Relaxed structures from a DFT study of the Σ13 (431)[-111] symmetric tilt grain boundary in bcc W

They can include metastable forms and reference structures, such as a clean host or a free molecule. Learned potentials proposed many of the starting structures, and made any amorphous part.

One form of the boundary (W40), relaxed in r2SCAN:
{"group": "P2_1/c", "cell": {"a": 2.744, "b": 25.476, "c": 9.374, "beta": 95.6}, "sites": [["W", "4e", 0.0284, 0.7256, 0.9292], ["W", "4e", 0.0554, 0.0604, 0.6728], ["W", "4e", 0.0896, 0.6121, 0.2873], ["W", "4e", 0.2148, 0.0131, 0.1357], ["W", "4e", 0.2154, 0.1811, 0.0125], ["W", "4e", 0.2653, 0.6571, 0.7468], ["W", "4e", 0.3157, 0.1332, 0.4791], ["W", "4e", 0.3701, 0.5367, 0.0963], ["W", "4e", 0.4001, 0.7129, 0.2071], ["W", "4e", 0.4826, 0.0844, 0.943]]}

One form of the boundary (W40), relaxed in r2SCAN:
{"group": "P2_1", "cell": {"a": 2.744, "b": 25.483, "c": 9.374, "beta": 95.6}, "sites": [["W", "2a", 0.0004, 0.4982, 0.1736], ["W", "2a", 0.0499, 0.817, 0.9488], ["W", "2a", 0.0558, 0.666, 0.2894], ["W", "2a", 0.0806, 0.2664, 0.7907], ["W", "2a", 0.1126, 0.375, 0.5232], ["W", "2a", 0.1187, 0.1207, 0.1725], ["W", "2a", 0.152, 0.5477, 0.6345], ["W", "2a", 0.1591, 0.9514, 0.2886], ["W", "2a", 0.1889, 0.7176, 0.7542], ["W", "2a", 0.2358, 0.2423, 0.5252], ["W", "2a", 0.2591, 0.0703, 0.6341], ["W", "2a", 0.2697, 0.4243, 0.9829], ["W", "2a", 0.2925, 0.901, 0.7542], ["W", "2a", 0.306, 0.596, 0.0947], ["W", "2a", 0.4054, 0.1962, 0.983], ["W", "2a", 0.4224, 0.0228, 0.0951], ["W", "2a", 0.4258, 0.4729, 0.4431], ["W", "2a", 0.4534, 0.3087, 0.3287], ["W", "2a", 0.4627, 0.6448, 0.5589], ["W", "2a", 0.4822, 0.8579, 0.2115]]}

The boundary's supercell (W160), relaxed in r2SCAN:
160
Lattice="10.9777 0 0 -4.574 9.3292 0 0 0 25.4764" pbc="T T T"
W -2.064 5.386 0.291
W 0.68 5.386 0.291
W 3.424 5.386 0.291
W 6.169 5.386 0.291
W -2.987 7.898 0.898
W -0.243 7.898 0.898
W 2.502 7.898 0.898
W 5.246 7.898 0.898
W 0.696 1.068 1.494
W 3.44 1.068 1.494
W 6.185 1.068 1.494
W 8.929 1.068 1.494
W -0.239 3.6 2.168
W 2.505 3.6 2.167
W 5.25 3.6 2.167
W 7.994 3.6 2.167
W -1.13 6.099 2.764
W 1.614 6.099 2.764
W 4.359 6.099 2.764
W 7.103 6.099 2.764
W -2.053 8.611 3.371
W 0.692 8.611 3.371
W 3.436 8.611 3.371
W 6.181 8.611 3.371
W 1.596 1.8 3.981
W 4.341 1.8 3.981
W 7.085 1.8 3.981
W 9.83 1.8 3.981
W -2.078 4.317 4.691
W 0.666 4.317 4.691
W 3.411 4.317 4.691
W 6.155 4.317 4.691
W -2.944 6.8 5.222
W -0.2 6.8 5.222
W 2.545 6.8 5.222
W 5.289 6.8 5.222
W 0.73 0.032 5.835
W 3.475 0.032 5.835
W 6.219 0.032 5.835
W 8.963 0.032 5.835
W -0.349 2.449 6.446
W 2.396 2.449 6.446
W 5.14 2.449 6.446
W 7.885 2.449 6.446
W -1.15 5.063 7.261
W 1.594 5.063 7.261
W 4.339 5.062 7.261
W 7.083 5.063 7.261
W -1.919 7.652 7.575
W 0.826 7.652 7.575
W 3.57 7.652 7.575
W 6.314 7.652 7.575
W 0.368 2.986 8.825
W 3.112 2.986 8.825
W 5.857 2.986 8.825
W 8.601 2.986 8.825
W 1.137 0.396 9.141
W 3.881 0.396 9.141
W 6.626 0.396 9.141
W 9.37 0.396 9.141
W -2.635 7.111 9.953
W 0.109 7.111 9.953
W 2.853 7.111 9.953
W 5.598 7.111 9.953
W -1.557 4.694 10.565
W 1.188 4.694 10.565
W 3.932 4.694 10.565
W 6.677 4.694 10.565
W -0.657 2.133 11.178
W 2.088 2.133 11.178
W 4.832 2.133 11.178
W 7.577 2.133 11.178
W -4.365 8.979 11.709
W -1.62 8.979 11.709
W 1.124 8.979 11.709
W 3.868 8.979 11.709
W -0.69 6.461 12.419
W 2.054 6.461 12.419
W 4.799 6.461 12.419
W 7.543 6.461 12.419
W 0.235 3.944 13.029
W 2.979 3.944 13.029
W 5.724 3.944 13.029
W 8.468 3.944 13.029
W 1.158 1.431 13.636
W 3.902 1.431 13.636
W 6.646 1.431 13.636
W 9.391 1.431 13.636
W -2.526 8.262 14.233
W 0.219 8.262 14.232
W 2.963 8.262 14.232
W 5.708 8.262 14.233
W -1.591 5.729 14.906
W 1.154 5.729 14.906
W 3.898 5.729 14.906
W 6.643 5.729 14.906
W -0.7 3.231 15.502
W 2.045 3.231 15.502
W 4.789 3.231 15.502
W 7.534 3.231 15.502
W 0.223 0.718 16.109
W 2.967 0.718 16.109
W 5.712 0.718 16.109
W 8.456 0.718 16.109
W -3.426 7.53 16.719
W -0.682 7.53 16.719
W 2.063 7.53 16.719
W 4.807 7.53 16.719
W 0.249 5.012 17.429
W 2.993 5.012 17.429
W 5.738 5.012 17.429
W 8.482 5.012 17.429
W 1.114 2.529 17.96
W 3.859 2.529 17.96
W 6.603 2.529 17.96
W 9.348 2.529 17.96
W -2.56 9.297 18.573
W 0.185 9.297 18.573
W 2.929 9.297 18.573
W 5.673 9.297 18.573
W -1.481 6.88 19.185
W 1.264 6.88 19.185
W 4.008 6.88 19.185
W 6.752 6.88 19.185
W -0.68 4.267 19.999
W 2.065 4.267 19.999
W 4.809 4.267 19.999
W 7.554 4.267 19.999
W 0.089 1.677 20.313
W 2.834 1.677 20.313
W 5.578 1.677 20.313
W 8.323 1.677 20.313
W -2.198 6.343 21.564
W 0.547 6.343 21.564
W 3.291 6.343 21.563
W 6.036 6.343 21.564
W -2.966 8.933 21.879
W -0.222 8.933 21.879
W 2.522 8.933 21.879
W 5.267 8.933 21.879
W 0.806 2.218 22.691
W 3.55 2.218 22.691
W 6.295 2.218 22.691
W 9.039 2.218 22.691
W -0.273 4.636 23.303
W 2.472 4.636 23.303
W 5.216 4.636 23.303
W 7.96 4.636 23.303
W -1.173 7.196 23.916
W 1.572 7.196 23.916
W 4.316 7.196 23.916
W 7.06 7.196 23.917
W 2.535 0.35 24.447
W 5.28 0.35 24.447
W 8.024 0.35 24.447
W 10.768 0.35 24.447
W -1.139 2.868 25.157
W 1.605 2.868 25.157
W 4.35 2.868 25.157
W 7.094 2.868 25.157

The cleaved cell (W40), relaxed in r2SCAN:
40
Lattice="2.7444 0 0 0.9148 9.3292 0 0 0 38.4764" pbc="T T F"
W 2.905 2.8 7.155
W 1.091 0.362 7.684
W 2.975 7.207 8.283
W 1.159 4.706 8.788
W 2.064 2.169 9.468
W 1.14 8.985 10.074
W 2.091 6.469 10.691
W 2.996 3.975 11.305
W 1.148 1.458 11.961
W 2.971 8.261 12.558
W 1.16 5.742 13.197
W 2.049 3.254 13.805
W 0.23 0.738 14.418
W 2.075 7.544 15.022
W 2.999 5.029 15.722
W 1.118 2.54 16.262
W 2.936 9.311 16.879
W 1.276 6.892 17.484
W 2.061 4.277 18.298
W 2.843 1.695 18.618
W 3.301 6.359 19.858
W 2.519 8.942 20.179
W 0.819 2.227 20.993
W 2.478 4.646 21.597
W 1.576 7.205 22.215
W 2.541 0.364 22.755
W 1.617 2.879 23.454
W 0.688 5.403 24.058
W 2.506 7.919 24.672
W 0.703 1.077 25.279
W 2.514 3.596 25.918
W 1.605 6.122 26.516
W 3.453 8.639 27.171
W 1.633 1.804 27.785
W 0.682 4.32 28.402
W 2.522 6.834 29.008
W 0.702 0.041 29.689
W 2.517 2.542 30.193
W 1.548 5.026 30.792
W 3.362 7.465 31.321
